Relaxed surfaces of Zr4Cu3As8 (P-42m)

Miller indices refer to the conventional cell with roughly a = 5.3 Å, c = 9.3 Å. A slab's termination, or an adsorbate's site, needn't be the most stable one. Unless it was free, the lattice is the bulk crystal's, which may come from another functional.

A (201) slab (64 As, 24 Cu and 32 Zr atoms), relaxed in r2SCAN with the first 63 atoms held:
120
Lattice="10.6514 0 0 0 19.5291 0 0 0 25.2477" pbc="T T F"
Cu 2.892 8.902 6.8
Cu 2.428 18.628 6.835
As 4.03 6.922 6.907
As 1.281 16.656 6.905
As 9.322 7.023 7.081
As 6.675 16.768 7.093
Zr 1.327 6.115 7.244
Zr 6.702 6.12 7.206
Zr 4.009 15.898 7.233
Zr 9.241 15.874 7.161
As 5.31 3.792 7.27
As 8.046 3.77 7.34
As 10.629 3.789 7.296
As 7.945 13.525 7.28
As 2.644 13.553 7.296
As 2.719 3.78 7.362
As 0.053 13.533 7.371
As 5.382 13.536 7.361
As 3.968 0.44 7.924
As 9.325 0.458 7.912
As 1.313 10.238 7.865
As 6.647 10.214 7.897
Zr 6.674 1.43 8.302
Zr 1.312 1.47 8.329
Zr 9.254 11.179 8.327
Zr 3.992 11.2 8.352
Cu 0.095 18.076 8.637
Cu 5.245 8.308 8.681
Cu 7.982 8.33 8.744
Cu 7.979 18.086 8.697
Cu 10.643 8.332 8.757
Cu 2.582 8.252 9.047
Cu 2.827 18.049 9.078
Zr 3.981 5.455 9.394
Zr 9.293 5.462 9.385
Zr 1.364 15.185 9.418
Zr 6.679 15.208 9.386
As 9.351 16.127 9.734
As 1.283 6.385 9.827
As 6.604 6.443 9.778
As 4.016 16.111 9.801
As 0.001 12.834 10.049
As 2.655 3.101 10.076
As 5.329 3.095 10.051
As 7.964 3.096 10.052
As 10.643 3.102 10.088
As 2.653 12.831 10.087
As 5.325 12.842 10.087
As 7.991 12.84 10.073
As 6.63 19.23 10.442
As 4.024 9.455 10.536
As 9.352 9.469 10.505
As 1.316 19.279 10.518
Zr 3.989 0.712 10.727
Zr 9.278 0.723 10.701
Zr 1.34 10.448 10.725
Zr 6.67 10.449 10.685
Cu 8.041 7.612 11.298
Cu 7.965 17.37 11.273
Cu 2.715 7.56 11.449
Cu 0.044 17.344 11.353
Cu 5.369 17.358 11.394
Cu 2.639 17.331 11.475
Zr 6.668 4.728 12.019
Zr 3.954 14.454 12.044
Zr 9.316 14.462 12.017
Zr 1.348 4.725 12.06
As 4.03 5.712 12.238
As 9.353 5.726 12.207
As 6.644 15.428 12.227
As 1.305 15.477 12.301
As 0 2.339 12.644
As 7.979 2.349 12.647
As 5.319 12.078 12.645
As 2.666 2.338 12.658
As 5.328 2.345 12.682
As 0.006 12.086 12.683
As 2.644 12.084 12.677
As 7.984 12.078 12.652
As 6.612 8.792 12.918
As 9.346 18.592 12.944
As 1.283 8.739 12.966
As 4.026 18.584 13.008
Zr 9.31 9.716 13.348
Zr 6.695 19.518 13.323
Zr 3.972 9.712 13.358
Zr 1.355 19.499 13.356
Cu 7.91 6.923 13.698
Cu 8.15 16.659 13.673
Cu 2.658 6.846 14
Cu 5.323 6.843 13.987
Cu 2.661 16.621 14.044
Cu 10.583 6.869 14.052
Cu 5.412 16.635 14.091
Zr 3.93 3.993 14.404
Zr 9.317 3.974 14.378
Zr 1.355 13.747 14.431
Zr 6.644 13.704 14.404
As 1.324 4.963 14.847
As 4.005 14.721 14.832
As 9.297 14.724 14.816
As 6.641 4.933 14.88
As 0.059 1.641 15.372
As 5.381 1.645 15.358
As 7.967 1.623 15.427
As 2.615 1.653 15.44
As 2.731 11.408 15.387
As 5.309 11.386 15.43
As 8.055 11.396 15.368
Zr 1.383 9.06 15.535
Zr 6.659 9.063 15.498
As 10.635 11.386 15.45
Zr 9.34 18.816 15.508
As 1.357 17.934 15.648
Zr 3.921 18.841 15.58
As 4.002 8.151 15.661
As 9.363 8.244 15.829
As 6.613 18.031 15.83
Cu 8.211 6.273 15.945
Cu 7.795 16.084 15.922

A (100) slab with O added as an adsorbate (32 As, 12 Cu, 1 O and 16 Zr atoms), relaxed in r2SCAN with the first 33 atoms held:
61
Lattice="9.3945 0 0 0 10.6514 0 0 0 25.6514" pbc="T T F"
As 4.767 5.438 6.288
As 4.783 7.865 6.265
Cu 9.363 2.621 6.781
As 7.619 1.284 7.385
As 1.681 3.994 7.477
As 7.831 6.645 7.549
As 1.623 9.355 7.551
Zr 2.619 6.713 7.724
Zr 6.859 4.053 7.825
Zr 6.873 9.22 7.795
Zr 2.432 1.323 7.942
As 4.707 0.012 8.586
As 4.694 2.631 8.627
Cu 9.327 0.063 8.834
Cu 0.042 5.31 8.883
As 4.699 5.307 8.864
Cu 0.026 7.996 8.868
As 4.713 8.012 8.854
Cu 0.025 2.71 9.157
Zr 6.758 1.346 10.163
Zr 2.605 3.981 10.22
Zr 6.836 6.684 10.178
Zr 2.609 9.288 10.18
As 7.787 4.012 10.33
As 1.614 6.618 10.271
As 7.839 9.372 10.287
As 1.535 1.283 10.381
As 4.687 -0.001 11.536
Cu 0.034 7.997 11.478
As 4.678 2.665 11.571
As 4.708 5.325 11.615
As 4.716 7.99 11.581
Cu 9.36 2.671 11.673
As 7.723 1.314 12.813
As 1.573 4.042 12.842
As 7.863 6.641 12.8
As 1.606 9.334 12.801
Zr 2.562 1.342 12.956
Zr 6.786 3.98 12.966
Zr 2.625 6.68 12.97
Zr 6.8 9.289 12.968
Cu 0.006 0.049 14.104
Cu 9.393 8.001 14.12
Cu 9.38 2.643 14.203
As 4.668 2.683 14.303
Cu 0.012 5.352 14.278
As 4.684 10.613 14.303
As 4.642 5.322 14.583
As 4.666 7.961 14.562
Zr 2.475 3.9 15.349
Zr 2.466 9.337 15.327
Zr 6.805 1.366 15.389
Zr 6.967 6.615 15.53
As 7.883 9.472 15.546
As 1.554 1.32 15.562
As 7.818 3.916 15.556
As 1.703 6.647 15.696
Cu 9.233 7.711 16.6
As 4.607 0.092 16.839
As 4.593 2.525 16.862
O 7.602 6.819 17.235

A (100) slab (32 As, 12 Cu and 16 Zr atoms), relaxed in r2SCAN with the first 33 atoms held:
60
Lattice="9.3945 0 0 0 10.6514 0 0 0 25.6514" pbc="T T F"
As 4.767 5.438 6.288
As 4.783 7.865 6.265
Cu 9.363 2.621 6.781
As 7.619 1.284 7.385
As 1.681 3.994 7.477
As 7.831 6.645 7.549
As 1.623 9.355 7.551
Zr 2.619 6.713 7.724
Zr 6.859 4.053 7.825
Zr 6.873 9.22 7.795
Zr 2.432 1.323 7.942
As 4.707 0.012 8.586
As 4.694 2.631 8.627
Cu 9.327 0.063 8.834
Cu 0.042 5.31 8.883
As 4.699 5.307 8.864
Cu 0.026 7.996 8.868
As 4.713 8.012 8.854
Cu 0.025 2.71 9.157
Zr 6.758 1.346 10.163
Zr 2.605 3.981 10.22
Zr 6.836 6.684 10.178
Zr 2.609 9.288 10.18
As 7.787 4.012 10.33
As 1.614 6.618 10.271
As 7.839 9.372 10.287
As 1.535 1.283 10.381
As 4.687 -0.001 11.536
Cu 0.034 7.997 11.478
As 4.678 2.665 11.571
As 4.708 5.325 11.615
As 4.716 7.99 11.581
Cu 9.36 2.671 11.673
As 7.863 6.607 12.769
As 1.603 9.339 12.821
As 7.782 1.293 12.879
As 1.554 4.047 12.864
Zr 6.787 9.305 12.923
Zr 2.566 1.359 12.964
Zr 6.783 3.964 12.962
Zr 2.64 6.673 12.98
Cu 9.371 8.03 13.992
As 4.684 2.689 14.29
Cu 9.369 2.67 14.284
Cu 0.067 5.387 14.32
As 4.696 10.631 14.279
Cu 9.352 10.633 14.272
As 4.701 7.956 14.516
As 4.689 5.341 14.554
Zr 6.96 6.65 15.206
Zr 2.541 9.379 15.322
Zr 6.775 1.389 15.421
Zr 2.527 3.893 15.352
As 1.564 1.321 15.597
As 7.771 4.029 15.596
As 7.71 9.32 15.674
As 1.777 6.611 15.76
Cu 0.041 7.963 16.364
As 4.626 0.113 16.857
As 4.619 2.538 16.88

A (100) slab with O2H added as an adsorbate (32 As, 12 Cu, 1 H, 2 O and 16 Zr atoms), relaxed in r2SCAN with the first 33 atoms held:
63
Lattice="9.3945 0 0 0 10.6514 0 0 0 25.6514" pbc="T T F"
As 4.767 5.438 6.288
As 4.783 7.865 6.265
Cu 9.363 2.621 6.781
As 7.619 1.284 7.385
As 1.681 3.994 7.477
As 7.831 6.645 7.549
As 1.623 9.355 7.551
Zr 2.619 6.713 7.724
Zr 6.859 4.053 7.825
Zr 6.873 9.22 7.795
Zr 2.432 1.323 7.942
As 4.707 0.012 8.586
As 4.694 2.631 8.627
Cu 9.327 0.063 8.834
Cu 0.042 5.31 8.883
As 4.699 5.307 8.864
Cu 0.026 7.996 8.868
As 4.713 8.012 8.854
Cu 0.025 2.71 9.157
Zr 6.758 1.346 10.163
Zr 2.605 3.981 10.22
Zr 6.836 6.684 10.178
Zr 2.609 9.288 10.18
As 7.787 4.012 10.33
As 1.614 6.618 10.271
As 7.839 9.372 10.287
As 1.535 1.283 10.381
As 4.687 -0.001 11.536
Cu 0.034 7.997 11.478
As 4.678 2.665 11.571
As 4.708 5.325 11.615
As 4.716 7.99 11.581
Cu 9.36 2.671 11.673
As 7.744 1.305 12.827
As 7.851 6.632 12.809
As 1.605 9.33 12.808
As 1.567 4.045 12.855
Zr 6.792 9.295 12.942
Zr 2.567 1.345 12.955
Zr 6.78 3.976 12.957
Zr 2.644 6.675 12.978
Cu 0.002 8.003 14.075
Cu 9.389 0.025 14.155
Cu 9.382 2.643 14.228
As 4.683 2.687 14.289
Cu 0.042 5.365 14.298
As 4.689 10.616 14.282
As 4.691 7.961 14.538
As 4.681 5.337 14.598
Zr 2.513 3.886 15.348
Zr 2.502 9.342 15.322
Zr 6.79 1.36 15.387
Zr 6.975 6.606 15.411
As 7.796 3.943 15.546
As 1.562 1.316 15.576
As 7.827 9.422 15.567
As 1.746 6.628 15.729
Cu 9.324 7.841 16.51
As 4.622 0.084 16.839
As 4.607 2.516 16.868
O 7.891 6.593 17.326
O 6.52 7.129 17.602
H 6.147 6.395 18.115

A (100) slab with O2H added as an adsorbate (32 As, 12 Cu, 1 H, 2 O and 16 Zr atoms), relaxed in r2SCAN with the first 33 atoms held:
63
Lattice="9.3945 0 0 0 10.6514 0 0 0 25.6514" pbc="T T F"
As 4.767 5.438 6.288
As 4.783 7.865 6.265
Cu 9.363 2.621 6.781
As 7.619 1.284 7.385
As 1.681 3.994 7.477
As 7.831 6.645 7.549
As 1.623 9.355 7.551
Zr 2.619 6.713 7.724
Zr 6.859 4.053 7.825
Zr 6.873 9.22 7.795
Zr 2.432 1.323 7.942
As 4.707 0.012 8.586
As 4.694 2.631 8.627
Cu 9.327 0.063 8.834
Cu 0.042 5.31 8.883
As 4.699 5.307 8.864
Cu 0.026 7.996 8.868
As 4.713 8.012 8.854
Cu 0.025 2.71 9.157
Zr 6.758 1.346 10.163
Zr 2.605 3.981 10.22
Zr 6.836 6.684 10.178
Zr 2.609 9.288 10.18
As 7.787 4.012 10.33
As 1.614 6.618 10.271
As 7.839 9.372 10.287
As 1.535 1.283 10.381
As 4.687 -0.001 11.536
Cu 0.034 7.997 11.478
As 4.678 2.665 11.571
As 4.708 5.325 11.615
As 4.716 7.99 11.581
Cu 9.36 2.671 11.673
As 7.732 1.319 12.831
As 1.581 4.031 12.822
As 7.84 6.653 12.848
As 1.598 9.355 12.787
Zr 2.562 1.347 12.949
Zr 2.599 6.691 12.907
Zr 6.803 4.008 12.984
Zr 6.814 9.266 12.981
Cu 9.388 0.041 14.14
Cu 9.38 8.018 14.092
Cu 9.39 2.656 14.215
As 4.674 2.684 14.285
Cu 9.39 5.345 14.27
As 4.692 10.625 14.289
As 4.669 5.354 14.435
As 4.704 7.947 14.47
Zr 2.496 3.922 15.312
Zr 2.487 9.329 15.292
Zr 6.809 1.371 15.408
As 1.577 1.329 15.551
As 7.814 3.912 15.58
As 1.761 6.632 15.593
As 7.844 9.447 15.598
Zr 7.03 6.584 16.198
Cu 0.112 7.959 16.551
As 4.615 0.111 16.828
As 4.605 2.542 16.848
O 5.508 6.384 17.418
O 8.311 6.787 17.487
H 5.655 6.395 18.368
